Relaxed structures from a DFT study of a free-standing (010) film of 6 cation layers cut from monoclinic (P21/c) HfO2; with 3 H2O taken up on each face per 26 Å² cell

They can include metastable forms, forms that only their symmetry keeps from distorting, and reference structures, such as a clean host or a free molecule. Many lattices were held, and may come from another functional. Learned potentials proposed many of the starting structures, and made any amorphous part.

A film (12 H, 12 Hf and 30 O atoms), relaxed in r2SCAN+rVV10:
54
Lattice="5.0868 0 0 0.8486 5.1799 0 0 0 35.3" pbc="T T F"
H 2.141 3.946 6.988
O 2.637 4.296 7.731
H 2.06 4.981 8.163
H 3.04 3.067 9.112
H 3.938 5.083 9.125
H 4.816 1.279 9.319
O 0.58 0.806 9.351
O 3.319 2.499 9.855
H 1.227 4.253 9.881
O 3.786 5.143 10.073
O 0.92 3.451 10.347
Hf 1.723 1.535 10.895
Hf 4.263 3.67 11.447
O 5.039 1.756 11.963
O 2.299 0.117 12.426
O 2.725 2.689 12.524
O 5.439 4.348 12.979
Hf 3.893 1.094 13.543
Hf 2.11 4.13 13.993
O 0.55 0.877 14.584
O 3.261 2.518 15.014
O 3.681 5.111 15.11
O 0.982 3.467 15.558
Hf 1.693 1.538 16.146
Hf 4.312 3.691 16.576
O 5.025 1.764 17.173
O 2.321 0.119 17.611
O 2.745 2.709 17.703
O 5.449 4.354 18.141
Hf 3.887 1.1 18.738
Hf 2.117 4.128 19.168
O 0.558 0.876 19.756
O 3.257 2.52 20.204
O 3.685 5.108 20.299
O 0.974 3.467 20.73
Hf 1.686 1.539 21.321
Hf 4.317 3.684 21.771
O 5.015 1.757 22.335
O 2.3 0.099 22.79
O 2.723 2.706 22.888
O 5.462 4.345 23.352
Hf 3.839 1.079 23.867
Hf 2.147 4.124 24.419
O 0.496 0.86 24.965
O 3.361 2.552 25.241
H 0.803 1.663 25.432
O 3.743 5.088 25.459
O 1.004 3.397 25.963
H 5.241 3.87 25.996
H 2.614 0.477 26.202
H 3.513 2.492 26.189
H 1.63 2.386 27.151
O 2.204 1.697 27.582
H 1.697 1.335 28.312

A film (12 H, 12 Hf and 30 O atoms), relaxed in r2SCAN+rVV10:
54
Lattice="5.0868 0 0 0.8486 5.1799 0 0 0 35.3" pbc="T T F"
H 2.101 3.909 6.995
O 2.61 4.275 7.721
H 2.037 4.963 8.152
H 3.022 3.056 9.105
H 3.92 5.071 9.116
O 0.563 0.796 9.342
H 4.8 1.27 9.309
O 3.302 2.487 9.848
H 1.21 4.242 9.873
O 3.768 5.131 10.064
O 0.902 3.439 10.339
Hf 1.706 1.524 10.886
Hf 4.246 3.659 11.439
O 5.022 1.745 11.955
O 2.283 0.105 12.418
O 2.708 2.678 12.517
O 5.422 4.336 12.971
Hf 3.876 1.084 13.535
Hf 2.093 4.119 13.985
O 0.534 0.867 14.576
O 3.244 2.508 15.008
O 3.664 5.101 15.103
O 0.965 3.457 15.551
Hf 1.676 1.528 16.139
Hf 4.295 3.681 16.57
O 5.008 1.754 17.166
O 2.304 0.11 17.604
O 2.728 2.7 17.696
O 5.432 4.344 18.135
Hf 3.87 1.092 18.731
Hf 2.101 4.119 19.162
O 0.541 0.868 19.75
O 3.24 2.512 20.198
O 3.668 5.1 20.293
O 0.958 3.459 20.724
Hf 1.668 1.531 21.315
Hf 4.3 3.676 21.765
O 4.997 1.749 22.329
O 2.283 0.091 22.783
O 2.706 2.698 22.882
O 5.445 4.338 23.345
Hf 3.821 1.072 23.861
Hf 2.13 4.117 24.412
O 0.479 0.853 24.957
O 3.344 2.546 25.234
H 0.786 1.656 25.425
O 3.726 5.081 25.452
O 0.986 3.39 25.956
H 5.223 3.863 25.989
H 2.597 0.471 26.195
H 3.496 2.485 26.182
H 1.613 2.381 27.142
O 2.187 1.693 27.574
H 1.681 1.332 28.305

A film (12 H, 12 Hf and 30 O atoms), relaxed in r2SCAN+rVV10:
54
Lattice="5.0868 0 0 0.8486 5.1799 0 0 0 35.3" pbc="T T F"
H 2.076 3.913 7.014
O 2.588 4.272 7.741
H 2.02 4.963 8.175
H 3.011 3.056 9.122
H 3.909 5.071 9.132
H 4.787 1.269 9.332
O 0.551 0.797 9.363
O 3.293 2.488 9.865
H 1.202 4.244 9.892
O 3.757 5.131 10.08
O 0.895 3.441 10.359
Hf 1.697 1.525 10.904
Hf 4.238 3.66 11.456
O 5.013 1.747 11.973
O 2.275 0.107 12.435
O 2.699 2.679 12.534
O 5.414 4.338 12.988
Hf 3.868 1.085 13.552
Hf 2.085 4.121 14.001
O 0.526 0.869 14.592
O 3.237 2.51 15.023
O 3.657 5.102 15.119
O 0.958 3.459 15.567
Hf 1.669 1.53 16.154
Hf 4.288 3.683 16.585
O 5 1.755 17.18
O 2.298 0.112 17.62
O 2.721 2.701 17.711
O 5.424 4.345 18.15
Hf 3.865 1.093 18.746
Hf 2.093 4.12 19.176
O 0.535 0.869 19.765
O 3.235 2.514 20.21
O 3.662 5.102 20.308
O 0.952 3.459 20.738
Hf 1.664 1.532 21.33
Hf 4.293 3.681 21.778
O 4.99 1.746 22.341
O 2.284 0.099 22.803
O 2.708 2.707 22.888
O 5.449 4.329 23.357
Hf 3.819 1.08 23.875
Hf 2.109 4.1 24.435
O 0.508 0.863 24.954
O 3.277 2.51 25.258
H 0.787 1.654 25.458
O 3.755 5.026 25.464
H 4.438 4.359 25.719
O 0.88 3.433 25.954
H 3.275 2.32 26.213
H 1.262 3.181 26.802
H 2.623 0.71 26.921
O 2.574 1.408 27.624
H 3.218 1.143 28.286
